Relaxed crystal structures

Gd2NpO6 (Immm), relaxed in r2SCAN:
{"group": "Immm", "cell": {"a": 3.913, "b": 5.361, "c": 11.04}, "sites": [["Gd", "4i", 0, 0, 0.3367], ["Np", "2a", 0, 0, 0], ["O", "4h", 0, 0.2718, 0.5], ["O", "8l", 0, 0.2398, 0.1534]]}

Mn2CrO6 (P-31m), relaxed in r2SCAN:
{"group": "P-31m", "cell": {"a": 4.74, "c": 4.206}, "sites": [["Cr", "1a", 0, 0, 0], ["Mn", "2d", "1/3", "2/3", 0.5], ["O", "6k", 0.3359, 0, 0.2577]]}

Co2TeO6 (P-31m), relaxed in r2SCAN:
{"group": "P-31m", "cell": {"a": 4.78, "c": 4.232}, "sites": [["Te", "1a", 0, 0, 0], ["Co", "2d", "1/3", "2/3", 0.5], ["O", "6k", 0.3444, 0, 0.2544]]}

Co2MnO6 (C2/m), relaxed in r2SCAN:
{"group": "C2/m", "cell": {"a": 13.183, "b": 2.831, "c": 4.452, "beta": 92.73}, "sites": [["Mn", "2a", 0, 0, 0], ["Co", "4i", 0.3416, 0, 0.4796], ["O", "4i", 0.0973, 0, 0.3218], ["O", "4i", 0.2297, 0, 0.7097], ["O", "4i", 0.4337, 0, 0.1803]]}

Co2GeO6 (C2/m), relaxed in r2SCAN:
{"group": "C2/m", "cell": {"a": 13.323, "b": 2.847, "c": 4.454, "beta": 91.91}, "sites": [["Ge", "2a", 0, 0, 0], ["Co", "4i", 0.3405, 0, 0.4826], ["O", "4i", 0.0998, 0, 0.3171], ["O", "4i", 0.2281, 0, 0.7073], ["O", "4i", 0.4351, 0, 0.1835]]}

Co2CrO6 (C2/m), relaxed in r2SCAN:
{"group": "C2/m", "cell": {"a": 13.277, "b": 2.847, "c": 4.416, "beta": 92.62}, "sites": [["Cr", "2a", 0, 0, 0], ["Co", "4i", 0.3405, 0, 0.4785], ["O", "4i", 0.099, 0, 0.3166], ["O", "4i", 0.2292, 0, 0.7117], ["O", "4i", 0.4353, 0, 0.1899]]}

Co2FeO6 (C2/m), relaxed in r2SCAN:
{"group": "C2/m", "cell": {"a": 12.975, "b": 2.791, "c": 4.487, "beta": 94.97}, "sites": [["Fe", "2a", 0, 0, 0], ["Co", "4i", 0.3415, 0, 0.464], ["O", "4i", 0.0885, 0, 0.3449], ["O", "4i", 0.2367, 0, 0.7148], ["O", "4i", 0.4268, 0, 0.1521]]}

Co2CrO6 (P-31m), relaxed in r2SCAN:
{"group": "P-31m", "cell": {"a": 4.698, "c": 4.069}, "sites": [["Cr", "1a", 0, 0, 0], ["Co", "2d", "1/3", "2/3", 0.5], ["O", "6k", 0.3409, 0, 0.2543]]}

Co2AsO6 (P312), relaxed in r2SCAN:
{"group": "P312", "cell": {"a": 4.755, "c": 4.25}, "sites": [["Co", "1a", 0, 0, 0], ["Co", "1d", "1/3", "2/3", 0.5], ["As", "1f", "2/3", "1/3", 0.5], ["O", "6l", 0.3515, 0.0036, 0.2664]]}

Co2TcO6 (P-31m), relaxed in r2SCAN:
{"group": "P-31m", "cell": {"a": 4.738, "c": 4.179}, "sites": [["Tc", "1a", 0, 0, 0], ["Co", "2d", "1/3", "2/3", 0.5], ["O", "6k", 0.3362, 0, 0.2584]]}
